Relaxed structures: Fm-3m LaTe(100) on Fddd BaAu2P4(001)

6 cells of LaTe(100) on 4 of BaAu2P4(001), with [011] along [010]; the film is strained by −2.7% and −5.0% in the plane and +0.8% along its normal. The learned potential PET-MAD placed the film on the substrate, for up to three pairs of terminations. DFT then relaxed up to 6 Å on each side of the interface, with the rest of the substrate held and the rest of the film rigid, and the same atoms of each slab alone.

The interface (40 Au, 20 Ba, 24 La, 80 P and 24 Te atoms), relaxed in r2SCAN+rVV10:
188
Lattice="7.1747 5.2573 0 -7.7047 10.5146 0 0 0 53.76" pbc="T T F"
Au -3.839 5.246 7.229
Au 1.675 5.246 7.229
Au -7.691 10.503 7.229
Au -2.178 10.503 7.229
P -0.127 2.303 7.434
P 1.831 2.926 7.411
P -3.98 7.561 7.434
P 1.534 7.561 7.434
P -2.022 8.183 7.411
P 3.492 8.183 7.411
P -2.319 12.818 7.434
P -0.36 13.44 7.411
Ba -1.083 5.254 9.023
Ba 4.431 5.254 9.023
Ba -4.935 10.511 9.023
Ba 0.578 10.511 9.023
P 0.238 1.708 10.776
P 1.428 3.551 10.777
P -3.614 6.966 10.776
P 1.899 6.966 10.776
P -2.424 8.809 10.777
P 3.09 8.809 10.777
P -1.953 12.223 10.776
P -0.763 14.066 10.777
Au -1.923 2.629 10.926
Au -5.775 7.886 10.926
Au -0.262 7.886 10.926
Au -4.114 13.144 10.926
Au -1.096 5.257 12.633
Au 4.418 5.257 12.633
Au -4.948 10.515 12.633
Au 0.566 10.515 12.633
P 0.591 0.924 12.813
P 1.07 4.333 12.813
P -3.261 6.181 12.813
P 2.252 6.182 12.813
P -2.782 9.591 12.813
P 2.731 9.591 12.813
P -1.6 11.439 12.813
P -1.121 14.848 12.813
Ba -1.926 2.629 14.525
Ba 3.587 2.629 14.525
Ba -5.779 7.886 14.525
Ba -0.265 7.886 14.525
P 0.602 4.972 16.236
P 6.115 4.972 16.236
P -2.793 5.542 16.236
P 2.72 5.542 16.236
P -3.251 10.23 16.236
P 2.263 10.23 16.236
P -6.646 10.8 16.236
P -1.132 10.8 16.236
Au 0.831 2.629 16.417
Au -3.022 7.886 16.417
Au 2.492 7.886 16.417
Au -1.361 13.143 16.417
Au -1.926 2.629 18.098
Au 3.587 2.629 18.098
Au -5.779 7.886 18.098
Au -0.265 7.886 18.098
P -2.155 4.972 18.279
P 3.359 4.972 18.279
P -0.036 5.542 18.279
P 5.477 5.542 18.279
P -6.007 10.23 18.279
P -0.494 10.23 18.279
P -3.889 10.8 18.279
P 1.625 10.8 18.279
Ba 0.831 2.629 19.99
Ba -3.022 7.886 19.99
Ba 2.492 7.886 19.99
Ba -1.361 13.143 19.99
P -1.687 4.333 21.701
P 3.827 4.333 21.701
P -0.505 6.181 21.701
P 5.009 6.182 21.701
P -5.539 9.591 21.701
P -0.025 9.591 21.701
P -4.357 11.439 21.701
P 1.157 11.439 21.701
Au 0 0 21.882
Au -3.852 5.257 21.882
Au 1.661 5.257 21.882
Au -2.191 10.515 21.882
Au 0.831 2.629 23.564
Au -3.022 7.886 23.564
Au 2.492 7.886 23.564
Au -1.361 13.143 23.564
P -1.335 3.553 23.744
P 4.178 3.553 23.744
P -0.856 6.962 23.744
P 4.657 6.962 23.744
P -5.188 8.81 23.744
P 0.326 8.81 23.744
P -4.708 12.219 23.744
P 0.805 12.219 23.744
Ba 0 0 25.456
Ba -3.852 5.257 25.456
Ba 1.661 5.257 25.456
Ba -2.191 10.515 25.456
P 2.528 2.344 27.167
P -0.867 2.914 27.167
P -1.324 7.601 27.167
P 4.189 7.601 27.167
P -4.719 8.171 27.167
P 0.794 8.171 27.167
P 0.337 12.858 27.167
P -3.058 13.428 27.167
Au -1.096 5.257 27.348
Au 4.418 5.257 27.348
Au -4.948 10.515 27.348
Au 0.566 10.515 27.348
Au -3.836 5.254 29.042
Au 1.66 5.261 28.999
Au 7.116 5.251 29.005
Au -2.19 10.488 29.069
P -0.254 2.346 29.221
P 1.864 2.922 29.208
P -4.091 7.602 29.233
P 1.446 7.597 29.204
P -1.966 8.157 29.235
P 3.569 8.159 29.233
P -2.422 12.814 29.206
P -0.314 13.416 29.228
Ba 4.392 5.016 30.794
Ba -0.993 5.314 30.807
Ba 0.669 10.344 30.924
Ba -5.136 10.59 30.853
P 0.513 7.433 32.88
P -3.753 12.715 32.851
P -0.756 1.184 33.07
Au 1.837 3.287 33.081
Au -1.45 8.708 33.062
Au 0.279 12.906 33.093
P -1.899 13.861 33.082
P 2.321 8.638 33.165
Au 4.14 7.14 33.277
P -4.539 7.214 33.298
P -3.765 9.28 33.283
P -0.551 3.424 33.394
La -3.021 5.049 34.768
La -1.983 11.258 34.808
La 3.962 4.453 35.091
La 1.017 7.797 35.684
La 0.05 1.872 35.767
La -5.102 8.62 35.829
Te -2.087 7.923 36.516
Te 1.238 10.855 36.475
Te 0.906 4.805 36.572
Te 4.155 7.565 36.622
Te -4.53 11.807 36.576
Te -1.016 14.436 36.599
Te -5.086 8.686 39.641
Te 0.061 1.684 39.689
La 0.572 4.752 39.727
Te 1.072 7.816 39.734
La -2.009 8.237 39.723
La 1.575 10.875 39.707
Te 3.646 4.31 39.814
Te -2.517 5.179 39.815
La 4.156 7.377 39.799
Te -1.495 11.307 39.8
La -4.56 11.758 39.774
La -0.993 14.383 39.774
Te 0.563 4.746 42.937
Te 4.151 7.375 42.937
Te -2.005 8.251 42.937
Te 1.582 10.88 42.937
Te -4.573 11.756 42.937
Te -0.986 14.385 42.937
La 0.054 1.68 43.168
La 3.642 4.308 43.168
La -2.514 5.185 43.168
La 1.074 7.813 43.168
La -5.082 8.69 43.168
La -1.495 11.318 43.168
La 0.561 4.755 46.039
La 4.148 7.384 46.039
La -2.007 8.26 46.039
La 1.58 10.889 46.039
La -4.575 11.765 46.039
La -0.988 14.394 46.039
Te 0.051 1.687 46.562
Te 3.639 4.316 46.562
Te -2.517 5.192 46.562
Te 1.07 7.821 46.562
Te -5.085 8.697 46.562
Te -1.498 11.326 46.562

The strained slab of Fm-3m LaTe(100) alone (24 La and 24 Te atoms), relaxed in r2SCAN+rVV10:
48
Lattice="7.1747 5.2573 0 -7.7047 10.5146 0 0 0 24" pbc="T T F"
Te 0.559 4.748 6.729
Te 4.147 7.376 6.736
Te -2.009 8.253 6.73
Te 1.579 10.881 6.738
Te -4.577 11.758 6.73
Te -0.99 14.386 6.737
La 0.051 1.682 7.371
La 3.636 4.309 7.371
La -2.517 5.186 7.371
La 1.068 7.814 7.371
La -5.085 8.691 7.372
La -1.5 11.319 7.372
La 0.56 4.747 10.074
La 4.147 7.375 10.081
La -2.008 8.252 10.076
La 1.579 10.88 10.082
La -4.576 11.757 10.075
La -0.989 14.385 10.082
Te 0.051 1.681 10.547
Te 3.637 4.308 10.547
Te -2.517 5.185 10.547
Te 1.069 7.813 10.547
Te -5.085 8.69 10.547
Te -1.499 11.318 10.547
Te 0.559 4.745 13.532
Te 4.147 7.374 13.532
Te -2.009 8.25 13.532
Te 1.578 10.879 13.532
Te -4.577 11.755 13.532
Te -0.99 14.384 13.532
La 0.05 1.679 13.763
La 3.638 4.308 13.763
La -2.518 5.184 13.763
La 1.069 7.812 13.763
La -5.086 8.689 13.763
La -1.499 11.317 13.763
La 0.557 4.754 16.634
La 4.144 7.383 16.634
La -2.011 8.259 16.634
La 1.576 10.888 16.634
La -4.579 11.764 16.634
La -0.992 14.393 16.634
Te 0.047 1.686 17.157
Te 3.635 4.315 17.157
Te -2.521 5.191 17.157
Te 1.066 7.82 17.157
Te -5.089 8.696 17.157
Te -1.502 11.325 17.157
